Relaxed structures from a DFT study of amorphous Ru2Si; melt-quenched

They can include metastable forms, forms that only their symmetry keeps from distorting, and reference structures, such as a clean host or a free molecule. Many lattices were held, and may come from another functional. Learned potentials proposed many of the starting structures, and made any amorphous part.

A cell of the glass (94 Ru and 47 Si atoms), relaxed in PBEsol with its volume free:
141
Lattice="12.3388 0 0 0 12.3388 0 0 0 12.3388" pbc="T T T"
Si 4.996 6.295 0.124
Ru 5.152 8.972 0.201
Ru 0.47 3.616 0.303
Si 11.301 1.508 0.447
Si 4.776 3.304 0.591
Ru 7.355 2.768 0.651
Si 7.595 5.347 0.776
Ru 9.39 6.84 0.767
Ru 4.999 0.918 0.909
Si 11.944 7.69 0.868
Ru 10.276 9.428 1.114
Si 2.736 8.94 1.241
Ru 1.022 0.491 1.29
Ru 9.915 4.218 1.3
Ru 2.862 4.808 1.3
Si 5.78 10.957 1.255
Ru 0.69 10.064 1.446
Ru 7.456 0.35 1.621
Si 9.73 11.622 1.661
Ru 6.806 7.676 1.772
Si 12.071 5.309 1.9
Ru 3.407 11.181 1.876
Ru 9.488 1.755 2.017
Ru 5.669 4.937 2.021
Si 1.96 2.748 2.059
Ru 4.168 7.355 2.242
Ru 1.355 7.186 2.388
Ru 11.864 2.578 2.546
Ru 7.792 10.21 2.533
Si 8.929 8.221 2.742
Ru 5.987 2.354 2.905
Si 3.812 1.095 3.047
Ru 10.955 7.189 3.007
Si 8.163 3.394 3.137
Ru 8.33 5.745 3.129
Ru 5.316 9.404 3.149
Si 1.216 11.46 3.283
Ru 11.303 0.115 3.351
Si 0.006 9.048 3.528
Ru 1.204 4.463 3.636
Si 3.188 5.78 3.554
Ru 5.792 12.01 3.572
Ru 2.656 9.276 3.655
Ru 3.705 3.47 3.765
Si 5.961 6.685 3.839
Ru 1.506 1.459 3.925
Ru 10.774 4.632 3.883
Ru 8.608 0.151 3.965
Ru 10.089 10.071 4.242
Ru 10.054 2.135 4.488
Ru 6.241 4.476 4.58
Ru 3.15 11.64 4.601
Ru 7.501 8.275 4.72
Si 6.865 1.662 4.943
Si 9.441 6.662 4.944
Si 7.505 10.692 4.9
Ru 4.053 7.632 5.047
Si 12.21 2.948 5.05
Si 0.056 5.904 5.108
Ru 1.454 7.785 5.329
Ru 4.586 1.444 5.384
Ru 0.236 10.601 5.39
Ru 8.741 4.095 5.524
Ru 11.229 8.072 5.619
Ru 5.193 10.366 5.609
Ru 10.609 -0.001 5.812
Ru 2.584 5.54 5.844
Si 1.485 0.343 6.07
Ru 2.097 2.865 6.05
Si 4.286 3.784 6.08
Si 7.325 5.863 6.382
Ru 2.844 9.7 6.382
Ru 8.546 1.567 6.493
Ru 10.688 5.517 6.635
Si 5.649 8.262 6.617
Ru 6.441 3.407 6.896
Ru 6.416 12.31 6.924
Ru 10.855 2.711 7.035
Ru 5.076 5.892 7.02
Ru 10.283 9.914 7.014
Ru 8.847 7.573 7.131
Ru 7.576 9.789 7.073
Ru 3.742 11.985 7.077
Si 0.577 8.913 7.332
Si 0.523 3.987 7.481
Si 8.814 11.786 7.453
Ru 3.101 7.444 7.589
Ru 0.793 6.306 7.715
Ru 4.096 2.11 7.946
Ru 1.241 11.159 7.945
Si 8.836 3.561 7.994
Si 11.353 12.281 8.12
Ru 1.107 1.543 8.152
Ru 5.332 10.24 8.237
Ru 2.985 4.622 8.26
Ru 11.079 7.678 8.284
Ru 6.686 7.754 8.618
Ru 6.932 2.009 8.88
Ru 7.257 5.159 8.861
Si 5.254 0.261 9.02
Si 3.073 10.162 8.976
Ru 9.458 1.259 9.086
Si 5.216 3.834 9.115
Ru 10.642 5.017 9.074
Si 11.569 2.314 9.227
Ru 8.949 9.22 9.285
Ru 11.484 10.098 9.411
Si 8.954 6.835 9.507
Ru 7.466 11.67 9.476
Ru 4.779 6.211 9.574
Ru 1.469 8.471 9.602
Ru 2.878 0.174 9.756
Si 2.592 2.658 9.785
Si 2.08 6.238 9.811
Ru 0.706 4.173 10.005
Ru 4.332 8.535 10.077
Si 6.591 9.482 10.301
Si 9.785 11.453 10.297
Si 0.817 11.554 10.362
Ru 4.853 2.017 10.722
Si 8.211 2.789 10.699
Ru 11.029 7.669 10.943
Ru 0.633 1.501 10.985
Ru 10.562 3 11.122
Ru 3.305 4.635 11.077
Ru 8.749 5.069 11.081
Ru 5.089 11.318 11.069
Ru 6.096 4.559 11.298
Ru 6.925 7.208 11.341
Si 6.748 0.704 11.442
Si 0.236 9.409 11.491
Ru 2.625 10.088 11.471
Si 11.059 5.282 11.645
Si 8.93 8.636 11.672
Ru 9.076 0.751 11.897
Ru 3.032 7.356 11.9
Ru 0.927 6.01 12.031
Ru 7.744 10.635 12.099
Ru 11.514 11.539 12.091
Si 2.977 0.021 12.172
Ru 2.705 2.343 12.262

A cell of the glass (94 Ru and 47 Si atoms), relaxed in PBEsol with its volume free:
141
Lattice="12.3399 0 0 0 12.3399 0 0 0 12.3399" pbc="T T T"
Ru 1.02 2.733 0.128
Ru 0.434 9.742 0.061
Ru 2.958 0.992 0.215
Ru 10.405 10.372 0.22
Ru 6.858 10.617 0.295
Ru 3.138 9.223 0.426
Si 4.62 5.751 0.585
Ru 8.6 8.717 0.692
Ru 3.458 3.517 0.847
Si 5.438 8.657 0.759
Ru 10.871 3.535 0.929
Ru 9.779 6.03 0.867
Si 11.727 7.613 0.933
Ru 10.317 0.671 1.027
Si 8.49 3.813 1.074
Ru 2.415 6.298 1.144
Ru 6.058 3.856 1.233
Ru 7.595 1.068 1.312
Ru 6.732 6.614 1.254
Ru 1.896 11.415 1.649
Si 1.212 4.371 1.777
Ru 4.661 11.16 1.84
Si 0.161 1.112 1.948
Ru 4.83 1.398 2.1
Ru 11.793 11.113 2.218
Ru 1.159 8.756 2.317
Ru 8.943 10.922 2.268
Ru 2.268 1.982 2.584
Si 8.556 7.29 2.587
Ru 4.311 7.513 2.605
Ru 11.954 6.012 2.697
Ru 10.573 8.594 2.668
Ru 6.738 9.145 2.78
Si 6.668 11.597 2.826
Ru 9.448 2.461 2.858
Si 3.291 9.678 2.868
Si 6.826 2.502 3.043
Ru 7.933 4.962 3.137
Si 5.501 5.4 3.051
Ru 12.216 3.133 3.315
Si 1.83 6.688 3.448
Si 3.163 0.043 3.52
Si 10.418 0.366 3.585
Si 10.337 4.508 3.597
Ru 4.581 3.276 3.807
Ru 8.033 0.598 4.103
Si 8.797 9.366 4.118
Si 1.049 10.322 4.131
Si 2.241 3.751 4.261
Ru 0.442 0.484 4.448
Si 10.333 6.825 4.449
Ru 3.548 5.666 4.538
Si 5.461 7.44 4.624
Ru 0.09 7.899 4.641
Ru 11.039 10.43 4.574
Ru 4.956 9.925 4.691
Ru 5.248 0.158 4.751
Ru 7.871 7.219 4.802
Ru 2.719 8.483 4.871
Ru 7.887 2.999 5.07
Ru 0.619 5.298 5.153
Ru 10.547 2.319 5.286
Ru 2.766 1.734 5.367
Ru 6.251 5.067 5.356
Ru 7.38 10.866 5.423
Ru 9.149 5.071 5.585
Ru 2.772 11.262 5.567
Si 5.659 2.383 5.687
Si 0.585 2.708 5.678
Ru 9.729 12.144 6.023
Ru 4.078 3.881 6.533
Ru 6.345 8.539 6.503
Si 11.507 8.977 6.506
Ru 9.067 9.193 6.479
Si 12.31 11.357 6.452
Ru 7.281 0.863 6.586
Ru 11.174 6.54 6.741
Ru 4.1 6.786 6.671
Ru 1.391 7.257 6.799
Si 8.512 6.892 7.036
Ru 3.903 9.312 6.991
Ru 5.552 11.036 7.031
Si 9.153 2.646 7.141
Ru 4.272 0.973 7.301
Ru 12.16 1.177 7.34
Si 1.94 5.023 7.31
Ru 12.006 4.051 7.399
Ru 1.533 9.869 7.528
Si 2.038 0.183 7.583
Ru 6.898 3.52 7.678
Si 5.715 5.565 7.782
Ru 8.095 11.153 7.924
Ru 2.076 2.688 7.996
Ru 9.529 4.844 8.083
Si 10.017 0.448 8.237
Ru 10.66 10.467 8.203
Si 4.607 2.878 8.641
Ru 12.233 8.228 8.606
Si 7.568 8.846 8.607
Si 2.967 7.746 8.657
Si 6.11 0.228 8.761
Ru 5.368 7.886 8.822
Ru 9.764 7.874 8.83
Ru 3.479 11.072 9.027
Ru 8.103 1.403 9.149
Ru 10.606 2.584 9.138
Ru 3.623 5.04 9.103
Ru 7.576 6.198 9.139
Si 11.428 5.828 9.176
Ru 0.672 11.559 9.385
Si 8.168 3.759 9.725
Ru 1.325 6.42 9.725
Si 0.808 1.526 9.815
Ru 6.355 10.429 9.948
Ru 0.416 3.877 10.011
Ru 4.221 0.917 10.06
Ru 1.82 9.237 10.117
Si 11.404 9.957 10.347
Si 5.606 5.801 10.437
Ru 10.458 0.021 10.507
Ru 5.789 3.398 10.536
Si 4.338 9.294 10.484
Ru 2.82 2.825 10.624
Ru 8.831 9.632 10.603
Ru 10.191 4.764 10.93
Ru 11.258 7.593 11.014
Ru 6.712 0.532 11.086
Ru 3.783 7.072 11.075
Si 8.921 7.076 11.123
Ru 6.688 8.01 11.175
Si 11.217 2.255 11.38
Si 2.368 4.981 11.397
Si 2.206 11.264 11.387
Ru 8.829 2.338 11.558
Ru 7.592 5.099 11.649
Ru 4.594 11.325 11.643
Si 1.425 7.594 11.831
Si 8.681 11.955 11.947
Ru 0.284 0.21 11.971
Si 5.207 1.866 12.216
Ru 0.054 5.399 12.213

A cell of the glass (94 Ru and 47 Si atoms), relaxed in PBEsol with its volume free:
141
Lattice="12.335 0 0 0 12.335 0 0 0 12.335" pbc="T T T"
Ru 0.8 4.624 0.003
Ru 10.641 6.214 0.109
Ru 5.384 1.559 0.245
Ru 0.949 9.341 0.153
Si 0.113 2.239 0.36
Si 2.571 7.08 0.416
Ru 4.29 8.821 0.558
Si 8.428 9.989 0.78
Si 11.222 8.351 0.915
Ru 10.87 10.742 0.92
Ru 3.722 4.793 1.146
Ru 8.547 0.009 1.175
Si 3.324 1.442 1.349
Ru 6.202 3.925 1.354
Ru 3.87 11.275 1.432
Ru 8.675 4.791 1.521
Si 5.955 6.545 1.632
Si 1.415 11.283 1.551
Si 11.402 4.603 1.717
Ru 10.127 2.35 1.797
Ru 0.726 6.946 1.807
Ru 8.209 7.746 1.925
Si 5.984 12.321 1.949
Ru 1.565 3.064 2.166
Ru 0.074 0.7 2.297
Si 7.791 2.107 2.272
Ru 6.626 10.036 2.381
Ru 2.236 9.2 2.471
Ru 3.757 7.141 2.594
Si 2.227 5.316 2.828
Ru 10.427 6.625 2.778
Si 10.258 0.097 2.978
Ru 12.028 9.056 3.041
Ru 5.378 1.998 3.137
Ru 9.275 10.259 3.091
Si 4.505 9.499 3.307
Ru 2.689 0.694 3.37
Ru 5.109 4.954 3.46
Si 11.777 2.721 3.555
Si 3.406 3.242 3.629
Si 8.023 5.93 3.581
Ru 7.634 12.284 3.733
Ru 9.908 4.212 3.846
Ru 6.226 7.736 3.785
Ru 7.307 3.663 3.94
Ru 0.187 5.026 3.9
Ru 1.053 11.106 4.071
Ru 1.596 7.377 4.189
Si 9.033 8.215 4.221
Ru 5.153 11.776 4.245
Ru 9.167 1.834 4.525
Si 11.614 7.251 4.64
Si 11.186 10.486 4.758
Ru 1.432 2.65 4.881
Si 2.583 9.53 4.938
Ru 7.403 9.996 4.91
Ru 11.624 0.844 5.048
Ru 2.768 5.183 5.164
Si 4.672 6.653 5.272
Ru 3.984 1.522 5.367
Ru 6.52 1.634 5.437
Si 5.116 3.826 5.513
Ru 9.693 6.236 5.525
Ru 9.378 11.713 5.49
Si 1.513 0.451 5.685
Ru 6.865 5.631 5.766
Ru 4.861 9.262 5.798
Ru 0.287 8.966 5.928
Ru 11.332 3.603 5.997
Ru 8.689 3.725 6.1
Si 6.936 7.963 6.051
Ru 3.304 11.464 6.348
Ru 0.62 6.313 6.441
Ru 2.801 7.615 6.445
Ru 9.677 9.104 6.513
Ru 7.045 11.802 6.604
Si 1.412 4.036 6.741
Ru 9.968 1.639 7.146
Si 11.386 11.983 7.123
Ru 3.654 3.436 7.321
Ru 6.441 3.345 7.437
Ru 0.384 1.748 7.481
Si 1.499 10.425 7.495
Si 2.776 1.267 7.601
Si 10.163 5.026 7.645
Ru 5.199 7.237 7.637
Ru 5.198 1.04 7.687
Ru 8.463 7.09 7.662
Si 5.231 10.745 7.759
Si 7.723 1.424 7.875
Ru 11.016 7.285 7.859
Ru 7.291 9.433 7.885
Ru 9.197 11.31 8.104
Ru 11.554 9.939 8.217
Si 6.896 5.469 8.302
Ru 2.779 5.841 8.267
Ru 1.149 8.092 8.336
Ru 3.438 9.211 8.278
Ru 0.035 4.653 8.488
Ru 8.662 3.725 8.889
Si 10.946 2.786 9.087
Ru 3.475 11.756 9.1
Ru 4.912 4.611 9.236
Ru 9.456 8.881 9.159
Ru 6.9 11.788 9.304
Si 1.327 0.401 9.423
Ru 11.289 0.093 9.495
Si 2.198 3.901 9.545
Ru 3.627 2.059 9.734
Ru 9.1 1.376 9.935
Ru 6.347 2.263 9.925
Ru 9.556 6.311 9.931
Ru 7.07 7.438 9.871
Si 1.208 6.339 10.035
Si 4.644 7.115 9.957
Ru 1.289 10.364 9.961
Ru 5.143 9.579 10.149
Ru 11.719 7.902 10.345
Ru 0.584 2.41 10.353
Si 7.507 9.703 10.437
Si 5.041 0.228 10.606
Si 11.552 5.162 10.609
Ru 2.676 8.263 10.633
Si 7.499 4.406 10.805
Si 11.395 10.233 10.871
Ru 3.142 5.5 11.047
Ru 9.231 11.246 10.967
Si 7.441 0.598 11.408
Si 4.99 3.659 11.436
Si 3.327 10.459 11.448
Ru 2.671 0.389 11.543
Ru 10.434 3.31 11.537
Ru 5.874 5.865 11.692
Ru 9.445 8.509 11.661
Ru 0.254 12.241 11.875
Ru 2.778 2.971 12.01
Si 10.338 0.87 12.079
Si 8.223 6.478 12.105
Ru 6.243 11.107 12.159
Ru 8.046 2.639 12.303
Ru 6.591 8.414 12.313
